Relaxed structures from a DFT study of H on N's site at the threading mixed (a+c) dislocation in GaN (P63mc)

They can include metastable forms and reference structures, such as a clean host or a free molecule. Learned potentials proposed many of the starting structures, and made any amorphous part.

The defect in the dipole's cell (Ga336HN335, charge +2), relaxed in r2SCAN:
672
Lattice="19.2073 -19.3712 2.4399 18.9034 19.3712 -3.2153 0 0 10.3674" pbc="T T T"
N 21.714 9.212 -1.77
N 16.961 11.991 -1.829
N 23.343 11.993 -1.785
N 20.18 11.978 -1.736
N 15.553 14.829 -1.736
N 18.786 14.754 -1.621
N 21.948 14.758 -1.617
Ga 28.037 7.453 -1.514
Ga 13.703 10.083 -1.544
Ga 26.451 10.164 -1.374
N 20.652 17.537 -1.399
N 17.483 17.58 -1.377
Ga 16.909 10.101 -1.254
Ga 24.912 7.426 -1.204
Ga 23.306 10.156 -1.174
Ga 15.375 12.932 -1.247
Ga 24.947 12.915 -1.18
Ga 26.613 4.722 -1.134
Ga 18.552 7.34 -1.135
Ga 21.76 7.384 -1.083
Ga 20.127 10.124 -1.134
Ga 18.602 12.884 -1.091
Ga 21.792 12.903 -1.071
Ga 20.335 4.609 -0.916
Ga 23.506 4.649 -0.944
Ga 17.303 15.711 -0.918
Ga 20.418 15.675 -0.902
Ga 28.586 2.103 -0.798
Ga 25.446 1.925 -0.71
Ga 19.131 18.469 -0.667
Ga 35.35 0.995 -0.593
Ga 32.209 1.272 -0.579
Ga 19.138 1.82 -0.63
Ga 22.294 1.868 -0.645
Ga 30.295 -0.481 -0.477
Ga 24.188 -0.879 -0.351
Ga 27.298 -0.763 -0.37
N 32.565 4.784 -0.381
N 7.08 4.641 -0.28
Ga 12.851 0.537 -0.127
Ga 34.17 3.798 -0.103
N 10.352 4.576 -0.115
N 8.858 7.395 -0.072
Ga 29.189 -3.388 0.047
Ga 9.887 0.841 0.032
Ga 6.74 0.913 0.047
Ga 3.58 0.923 0.069
N 10.519 10.209 0.081
N 12.116 7.325 0.215
Ga 16.78 -3.8 0.305
Ga 5.446 3.696 0.269
Ga 8.654 3.661 0.332
N 29.544 4.807 0.258
N 13.708 4.409 0.392
Ga 7.202 6.465 0.45
N 27.973 7.475 0.425
N 13.729 10.167 0.426
Ga 11.925 3.569 0.554
Ga 10.423 6.405 0.636
N 15.33 7.275 0.594
N 26.403 10.186 0.57
N 12.197 -4.772 0.716
Ga 31.181 4.11 0.706
N 24.889 7.419 0.741
N 16.921 10.117 0.711
N 15.393 12.967 0.714
Ga 31.255 -6.736 0.834
Ga 15.39 -6.586 0.821
N 26.589 4.692 0.808
N 18.567 7.327 0.828
N 20.118 10.133 0.822
N 23.278 10.168 0.775
N 24.896 12.949 0.768
N 10.639 -7.436 0.876
N 17.133 4.501 0.927
Ga 29.599 6.617 0.876
N 21.76 7.374 0.87
Ga 12.076 9.19 0.868
N 18.584 12.916 0.868
N 21.756 12.93 0.882
N 20.364 4.579 1.044
N 23.522 4.622 1.006
Ga 13.672 6.275 1.015
N 17.176 15.725 1.032
N 33.54 -1.583 1.076
Ga 28.016 9.279 1.055
Ga 13.743 12.006 1.119
N 20.348 15.707 1.052
N 7.551 -7.387 1.234
Ga 13.839 -4.063 1.174
N 25.497 1.875 1.249
N 28.654 2.015 1.151
Ga 15.292 9.148 1.206
Ga 12.271 -6.583 1.325
N 9.227 -4.665 1.264
N 16.014 1.632 1.349
N 19.169 1.778 1.328
N 22.332 1.832 1.312
Ga 26.499 6.537 1.308
Ga 24.881 9.25 1.341
N 19.066 18.498 1.284
N 30.309 -0.52 1.436
N 35.386 1.068 1.366
N 32.26 1.335 1.359
Ga 28.186 3.843 1.4
Ga 16.959 6.388 1.409
Ga 18.524 9.186 1.419
Ga 16.967 11.958 1.391
Ga 23.351 11.99 1.45
Ga 10.689 -9.237 1.492
N 6.171 -4.608 1.501
Ga 23.372 6.478 1.517
Ga 21.725 9.22 1.462
Ga 20.178 11.967 1.492
Ga 15.551 14.761 1.544
Ga 33.659 -3.34 1.601
N 11.205 -1.984 1.56
N 21.074 -0.966 1.644
N 24.233 -0.923 1.603
N 27.367 -0.845 1.576
Ga 15.62 3.498 1.594
Ga 20.195 6.444 1.551
Ga 18.759 14.735 1.618
Ga 21.932 14.744 1.617
N 8.066 -1.848 1.686
N 14.764 -1.364 1.698
N 17.9 -1.06 1.712
Ga 18.815 3.646 1.742
Ga 25.133 3.735 1.673
Ga 9.165 -6.503 1.776
Ga 10.832 -3.822 1.844
N 4.91 -1.831 1.773
Ga 35.223 -0.774 1.821
N 12.834 0.569 1.801
Ga 21.997 3.696 1.761
N 34.142 3.876 1.83
Ga 20.632 17.517 1.832
N 23.015 -3.71 1.915
N 26.215 -3.669 1.932
Ga 32.108 -0.551 1.943
Ga 17.471 17.549 1.852
N 19.861 -3.751 2.002
N 29.476 -3.542 1.955
N 3.605 0.946 2.023
N 6.765 0.942 2.001
N 9.902 0.885 1.983
Ga 23.966 0.953 2.026
Ga 27.157 1.044 1.972
Ga 30.378 1.543 2.042
N 23.072 -14.723 2.129
N 24.805 -6.458 2.137
Ga 7.777 -3.707 2.137
Ga 17.671 0.824 2.098
Ga 20.804 0.908 2.065
N 19.904 -14.718 2.202
N 24.826 -11.968 2.245
N 23.263 -9.225 2.245
N 21.613 -6.487 2.167
N 16.762 -3.883 2.241
Ga 14.655 0.573 2.246
Ga 33.862 2.033 2.16
N 5.472 3.722 2.226
N 21.628 -11.979 2.267
N 20.087 -9.247 2.348
N 26.481 -9.196 2.3
N 28.047 -6.397 2.278
Ga 4.656 -3.69 2.268
Ga 25.866 -1.782 2.336
Ga 29.05 -1.657 2.301
N 8.688 3.701 2.294
N 16.784 -14.654 2.395
N 18.472 -11.967 2.431
N 18.465 -6.539 2.357
Ga 19.547 -1.886 2.424
Ga 22.703 -1.838 2.358
Ga 12.884 -1.409 2.403
Ga 9.715 -1.002 2.386
N 7.228 6.487 2.409
Ga 16.388 -2.037 2.523
Ga 3.374 -0.917 2.511
Ga 6.536 -0.928 2.46
N 11.964 3.599 2.515
N 31.056 3.744 2.516
Ga 19.623 -18.442 2.556
N 16.93 -9.256 2.61
Ga 24.642 -4.582 2.629
N 10.461 6.431 2.602
Ga 21.481 -15.678 2.737
N 15.331 -11.935 2.748
N 31.355 -6.324 2.689
Ga 21.474 -4.623 2.667
Ga 27.916 -4.481 2.699
Ga 11.569 1.697 2.714
Ga 8.393 1.817 2.728
Ga 5.225 1.853 2.722
Ga 23.221 -7.371 2.821
N 15.332 -6.558 2.76
Ga 18.376 -4.685 2.843
Ga 2.066 1.857 2.755
N 29.541 6.539 2.813
N 12.111 9.198 2.837
Ga 18.343 -15.663 2.855
Ga 20.06 -12.912 2.944
Ga 23.219 -12.906 2.851
Ga 21.688 -10.152 2.928
Ga 24.861 -10.127 2.898
Ga 20.077 -7.41 2.935
Ga 26.416 -7.326 2.867
Ga 7.101 4.611 2.942
Ga 32.664 4.687 2.87
Ga 28.063 -10.124 3.026
N 13.781 -9.238 3.002
N 13.72 -3.773 2.991
N 13.732 6.298 2.993
N 27.966 9.244 2.995
Ga 18.545 -10.158 3.111
Ga 29.617 -7.289 3.145
Ga 10.359 4.526 3.098
Ga 8.841 7.368 3.145
N 13.712 12.069 3.075
Ga 16.936 -12.876 3.18
N 12.198 -11.892 3.193
Ga 16.959 -7.438 3.223
N 15.304 9.172 3.176
N 12.209 -6.525 3.264
Ga 15.309 -4.719 3.316
N 28.094 3.738 3.341
N 26.445 6.487 3.252
N 24.851 9.232 3.287
Ga 10.47 10.169 3.297
Ga 15.407 -10.138 3.44
N 10.631 -9.204 3.433
Ga 31.484 -4.486 3.38
N 33.222 -3.525 3.391
N 16.978 6.378 3.374
Ga 12.075 7.285 3.425
N 18.526 9.193 3.379
N 21.712 9.213 3.415
N 16.958 11.993 3.355
N 20.176 11.982 3.449
N 23.341 11.994 3.399
N 15.537 3.52 3.525
Ga 29.687 4.751 3.503
N 20.18 6.425 3.507
N 23.337 6.446 3.467
N 15.534 14.834 3.489
Ga 13.827 -12.792 3.59
N 25.069 3.678 3.619
Ga 13.749 4.407 3.631
Ga 13.671 10.145 3.644
N 18.759 14.763 3.575
N 21.939 14.76 3.57
Ga 13.834 -7.442 3.661
N 9.102 -6.46 3.719
N 18.767 3.62 3.699
N 21.946 3.654 3.714
Ga 28.036 7.453 3.67
N 10.733 -3.735 3.779
N 35.141 -0.804 3.765
Ga 15.294 7.275 3.805
Ga 26.45 10.164 3.81
N 20.647 17.536 3.787
N 17.477 17.573 3.807
Ga 12.261 -10.101 3.862
N 32.102 -0.58 3.87
N 27.096 0.974 3.931
Ga 16.901 10.105 3.929
Ga 15.353 12.925 3.928
Ga 12.347 -4.726 3.962
N 17.621 0.787 4.046
N 20.752 0.86 4.018
N 23.907 0.897 3.981
N 30.303 1.352 3.975
Ga 18.55 7.342 4.049
Ga 24.912 7.425 3.98
Ga 20.123 10.126 4.05
Ga 23.304 10.157 4.01
Ga 24.946 12.916 4.004
Ga 10.706 -7.414 4.121
N 7.704 -3.655 4.082
N 33.85 2.092 4.107
Ga 17.084 4.548 4.141
Ga 26.615 4.719 4.05
Ga 21.759 7.384 4.1
Ga 18.593 12.889 4.094
Ga 21.789 12.904 4.113
N 4.591 -3.649 4.219
N 14.617 0.549 4.179
Ga 23.509 4.646 4.239
N 22.657 -1.89 4.311
N 25.823 -1.843 4.29
N 28.985 -1.774 4.259
Ga 33.504 -1.676 4.346
N 12.826 -1.326 4.338
N 9.652 -0.948 4.345
Ga 20.335 4.609 4.268
Ga 17.227 15.706 4.267
Ga 20.397 15.675 4.283
N 19.498 -1.94 4.378
N 6.472 -0.881 4.415
Ga 28.595 2.092 4.389
N 19.646 -18.413 4.512
Ga 7.579 -7.385 4.476
Ga 9.258 -4.69 4.509
N 16.385 -2.115 4.473
N 3.312 -0.879 4.464
Ga 22.298 1.866 4.538
Ga 25.457 1.914 4.473
Ga 19.118 18.462 4.516
N 21.426 -4.665 4.618
N 24.615 -4.621 4.586
Ga 35.361 1.003 4.602
Ga 32.208 1.272 4.603
Ga 15.988 1.706 4.573
Ga 19.14 1.82 4.553
N 21.498 -15.655 4.69
Ga 6.166 -4.623 4.739
N 27.882 -4.545 4.679
Ga 30.312 -0.513 4.698
N 11.504 1.787 4.672
N 2.01 1.892 4.707
N 5.177 1.893 4.676
N 8.351 1.868 4.684
N 18.349 -15.627 4.803
N 23.23 -12.889 4.805
N 23.206 -7.388 4.775
N 26.431 -7.344 4.83
N 18.302 -4.742 4.787
Ga 11.153 -2.072 4.794
Ga 24.205 -0.884 4.832
Ga 27.349 -0.809 4.8
N 32.568 4.788 4.803
N 20.053 -12.896 4.892
N 21.675 -10.15 4.878
N 24.872 -10.123 4.854
N 20.034 -7.43 4.882
Ga 8.036 -1.882 4.914
Ga 14.734 -1.285 4.936
Ga 17.878 -0.999 4.934
Ga 21.048 -0.926 4.871
N 7.081 4.641 4.903
N 28.098 -10.119 4.988
Ga 4.885 -1.852 5.003
N 16.905 -12.856 5.121
N 18.51 -10.16 5.055
N 29.688 -7.311 5.091
Ga 22.985 -3.674 5.14
Ga 26.176 -3.626 5.139
Ga 12.852 0.537 5.056
Ga 34.171 3.8 5.081
N 10.352 4.576 5.069
N 8.857 7.393 5.112
N 16.891 -7.471 5.165
N 31.197 -4.444 5.247
Ga 19.846 -3.711 5.234
Ga 9.888 0.841 5.216
Ga 6.742 0.913 5.231
Ga 18.127 -17.477 5.277
N 15.193 -4.812 5.253
Ga 29.431 -3.542 5.313
Ga 3.583 0.924 5.253
N 10.511 10.205 5.271
Ga 19.962 -14.743 5.437
Ga 23.11 -14.747 5.358
N 15.349 -10.161 5.381
Ga 21.608 -6.461 5.4
Ga 24.778 -6.43 5.365
N 29.543 4.81 5.441
N 12.114 7.328 5.399
N 13.754 -12.847 5.53
Ga 21.658 -11.986 5.5
Ga 24.833 -11.978 5.471
Ga 23.264 -9.215 5.475
Ga 26.458 -9.195 5.521
Ga 27.991 -6.375 5.491
Ga 16.783 -3.8 5.488
Ga 5.447 3.696 5.452
Ga 8.655 3.661 5.515
Ga 16.86 -14.694 5.637
Ga 20.111 -9.236 5.585
N 13.758 -7.479 5.6
Ga 18.484 -6.51 5.598
N 13.709 4.411 5.577
Ga 7.202 6.464 5.632
N 27.973 7.476 5.609
N 13.709 10.194 5.615
Ga 18.523 -11.98 5.67
Ga 11.926 3.569 5.737
N 12.197 -10.136 5.801
Ga 10.423 6.406 5.817
N 15.325 7.285 5.777
N 26.402 10.187 5.754
Ga 16.976 -9.265 5.852
Ga 31.237 -6.316 5.874
N 12.197 -4.772 5.9
Ga 31.182 4.117 5.886
N 24.888 7.42 5.925
N 16.915 10.126 5.894
N 15.363 12.971 5.893
Ga 15.393 -11.969 5.99
Ga 15.39 -6.586 6.005
N 26.589 4.694 5.991
N 18.564 7.331 6.012
Ga 12.073 9.196 6.042
N 20.114 10.135 6.006
N 23.276 10.169 5.959
N 24.893 12.949 5.952
N 10.638 -7.436 6.06
N 17.131 4.505 6.11
Ga 29.599 6.619 6.06
N 21.758 7.375 6.054
N 18.57 12.916 6.053
N 21.75 12.93 6.066
Ga 13.837 -9.266 6.247
N 20.363 4.581 6.227
N 23.521 4.623 6.189
Ga 13.671 6.279 6.197
Ga 28.015 9.281 6.239
Ga 13.672 12.071 6.24
N 17.12 15.723 6.218
N 20.329 15.706 6.236
N 33.519 -1.638 6.291
N 28.656 2.017 6.337
Ga 12.266 -11.927 6.437
N 7.55 -7.387 6.418
N 9.226 -4.665 6.448
Ga 13.839 -4.063 6.357
N 25.495 1.877 6.431
Ga 15.28 9.166 6.375
Ga 12.271 -6.582 6.509
N 32.257 1.327 6.541
N 16.014 1.633 6.533
N 19.168 1.779 6.512
N 22.331 1.833 6.495
Ga 26.498 6.538 6.492
Ga 24.88 9.251 6.524
N 19.051 18.494 6.469
Ga 33.303 -3.484 6.629
N 30.303 -0.528 6.617
N 35.378 1.039 6.557
Ga 28.186 3.846 6.582
Ga 16.956 6.393 6.59
Ga 18.517 9.192 6.6
Ga 21.722 9.222 6.645
Ga 16.941 11.971 6.569
Ga 23.347 11.991 6.633
Ga 10.688 -9.237 6.676
N 6.167 -4.607 6.686
N 11.205 -1.984 6.744
N 27.357 -0.844 6.75
Ga 20.193 6.447 6.734
Ga 23.371 6.48 6.7
Ga 20.169 11.971 6.674
Ga 15.433 14.79 6.657
N 21.073 -0.965 6.827
N 24.23 -0.922 6.786
Ga 15.619 3.5 6.776
Ga 18.722 14.739 6.785
Ga 21.919 14.745 6.798
N 8.065 -1.848 6.87
N 14.764 -1.363 6.882
N 17.9 -1.059 6.895
Ga 18.814 3.648 6.925
Ga 21.996 3.697 6.944
Ga 25.132 3.737 6.854
Ga 9.164 -6.503 6.96
Ga 10.831 -3.822 7.028
N 4.907 -1.831 6.958
Ga 35.19 -0.823 7.003
N 12.834 0.569 6.984
N 34.142 3.869 7.013
Ga 17.447 17.543 7.025
Ga 20.621 17.516 7.012
N 23.011 -3.709 7.096
N 26.204 -3.667 7.103
Ga 32.102 -0.559 7.122
Ga 27.152 1.049 7.145
N 18.064 -17.448 7.228
N 19.861 -3.75 7.185
N 3.603 0.945 7.207
N 6.764 0.941 7.184
N 9.902 0.884 7.167
Ga 20.803 0.91 7.248
Ga 23.963 0.955 7.208
Ga 30.383 1.553 7.227
N 23.073 -14.723 7.312
N 24.803 -6.459 7.323
Ga 7.775 -3.707 7.321
N 29.442 -3.542 7.28
Ga 17.671 0.825 7.281
Ga 33.862 2.023 7.339
N 19.906 -14.716 7.386
N 24.825 -11.969 7.428
N 23.262 -9.225 7.428
N 21.613 -6.487 7.351
N 16.762 -3.883 7.424
Ga 14.654 0.574 7.43
N 5.471 3.721 7.41
N 21.629 -11.978 7.45
N 20.087 -9.246 7.531
N 26.477 -9.2 7.483
N 18.465 -6.539 7.541
N 28.036 -6.402 7.46
Ga 4.65 -3.69 7.453
Ga 22.699 -1.837 7.54
Ga 25.855 -1.78 7.515
Ga 29.014 -1.62 7.478
N 8.687 3.7 7.478
N 16.786 -14.653 7.58
N 18.472 -11.966 7.614
Ga 19.546 -1.885 7.607
Ga 12.884 -1.409 7.587
Ga 9.714 -1.003 7.57
Ga 6.535 -0.929 7.644
N 7.225 6.484 7.591
Ga 19.629 -18.439 7.743
Ga 16.388 -2.037 7.707
Ga 3.37 -0.919 7.695
N 11.965 3.598 7.698
N 31.055 3.742 7.695
N 16.93 -9.255 7.793
Ga 21.471 -4.623 7.849
Ga 24.629 -4.583 7.806
N 10.46 6.428 7.785
Ga 21.482 -15.677 7.921
N 15.331 -11.934 7.931
N 15.331 -6.557 7.943
N 31.289 -6.26 7.866
Ga 27.831 -4.503 7.887
Ga 11.569 1.696 7.897
Ga 8.392 1.816 7.912
Ga 2.063 1.854 7.939
Ga 5.224 1.852 7.906
Ga 18.346 -15.66 8.041
Ga 23.219 -12.906 8.035
Ga 23.219 -7.372 8.004
Ga 18.376 -4.685 8.026
N 29.541 6.539 7.997
N 12.112 9.19 8.02
Ga 20.061 -12.911 8.128
Ga 21.687 -10.152 8.112
Ga 24.86 -10.129 8.08
Ga 20.076 -7.409 8.119
Ga 26.414 -7.333 8.05
Ga 7.099 4.609 8.126
Ga 32.665 4.681 8.053
Ga 28.064 -10.124 8.199
N 13.781 -9.238 8.186
Ga 31.073 -4.331 8.227
N 13.719 -3.772 8.175
N 13.734 6.294 8.176
N 27.967 9.244 8.179
N 13.751 12.033 8.231
Ga 18.545 -10.158 8.295
Ga 29.646 -7.282 8.271
Ga 10.358 4.522 8.282
Ga 8.836 7.357 8.33
N 15.325 9.152 8.349
Ga 16.937 -12.875 8.364
N 12.199 -11.891 8.377
Ga 16.958 -7.437 8.407
N 12.209 -6.524 8.448
N 26.445 6.489 8.435
Ga 15.309 -4.718 8.5
N 33.001 -3.576 8.541
N 28.092 3.745 8.522
N 24.851 9.232 8.47
Ga 10.448 10.117 8.483
Ga 15.407 -10.137 8.624
N 10.631 -9.204 8.617
N 16.983 6.373 8.556
N 23.337 6.447 8.65
Ga 12.075 7.272 8.61
N 18.529 9.192 8.562
N 15.538 3.519 8.708
Ga 29.689 4.752 8.687
N 20.181 6.425 8.69
Ga 13.828 -12.789 8.775
Ga 13.833 -7.441 8.844
N 25.066 3.684 8.801
Ga 13.748 4.403 8.814
N 9.101 -6.46 8.903
N 35.11 -0.821 8.948
N 18.768 3.618 8.882
N 21.945 3.655 8.898
Ga 12.261 -10.1 9.046
N 10.732 -3.735 8.963
Ga 15.301 7.261 8.989
Ga 12.346 -4.725 9.146
N 32.075 -0.575 9.055
N 27.08 0.994 9.106
N 17.62 0.787 9.23
N 20.748 0.86 9.201
N 23.901 0.901 9.164
N 30.298 1.37 9.16
Ga 10.706 -7.413 9.305
N 7.702 -3.656 9.266
N 33.847 2.092 9.287
Ga 17.085 4.545 9.325
N 4.584 -3.649 9.403
N 28.923 -1.688 9.428
N 14.615 0.549 9.362
N 22.646 -1.89 9.494
N 25.803 -1.837 9.471
Ga 33.456 -1.717 9.478
N 12.825 -1.326 9.522
N 9.65 -0.948 9.529
N 19.493 -1.94 9.561
N 3.305 -0.88 9.648
N 6.469 -0.881 9.598
N 19.644 -18.418 9.697
Ga 7.578 -7.384 9.659
Ga 9.257 -4.689 9.692
N 16.383 -2.115 9.657
N 21.415 -4.667 9.8
N 24.584 -4.625 9.765
N 27.784 -4.554 9.847
Ga 15.987 1.706 9.757
N 21.497 -15.657 9.874
Ga 6.162 -4.622 9.922
H 30.633 -4.162 9.85
N 11.503 1.787 9.855
N 2.006 1.89 9.891
N 5.175 1.893 9.859
N 8.349 1.868 9.868
N 18.346 -15.635 9.988
N 23.228 -12.89 9.989
N 24.871 -10.124 10.038
N 23.203 -7.391 9.958
N 26.434 -7.347 10.015
N 18.297 -4.744 9.971
Ga 11.151 -2.072 9.978
N 20.052 -12.899 10.076
N 21.674 -10.152 10.062
N 20.032 -7.432 10.066
Ga 8.034 -1.882 10.097
Ga 14.732 -1.285 10.12
Ga 17.875 -0.998 10.118
Ga 21.041 -0.925 10.055
N 18.509 -10.162 10.239
N 28.087 -10.127 10.167
Ga 4.881 -1.852 10.186
N 16.904 -12.859 10.304
N 16.89 -7.472 10.349
N 29.69 -7.31 10.267
Ga 22.966 -3.674 10.327
Ga 26.114 -3.619 10.341
N 15.191 -4.813 10.437
Ga 19.839 -3.711 10.419
Ga 18.118 -17.489 10.459
Ga 23.109 -14.749 10.542
Ga 24.774 -6.432 10.548
Ga 19.959 -14.747 10.621
N 15.349 -10.163 10.565
Ga 21.606 -6.462 10.584
N 13.754 -12.851 10.714
Ga 21.656 -11.988 10.684
Ga 24.831 -11.98 10.655
Ga 23.262 -9.217 10.659
Ga 26.452 -9.196 10.708
Ga 27.978 -6.364 10.687
Ga 16.859 -14.698 10.82
Ga 20.109 -9.237 10.769
N 13.758 -7.48 10.784
Ga 18.483 -6.511 10.782
Ga 18.521 -11.982 10.854
N 12.198 -10.136 10.984
Ga 16.975 -9.266 11.035
Ga 15.393 -11.971 11.174
Ga 13.838 -9.267 11.43
Ga 12.267 -11.928 11.621
N 18.057 -17.454 12.409
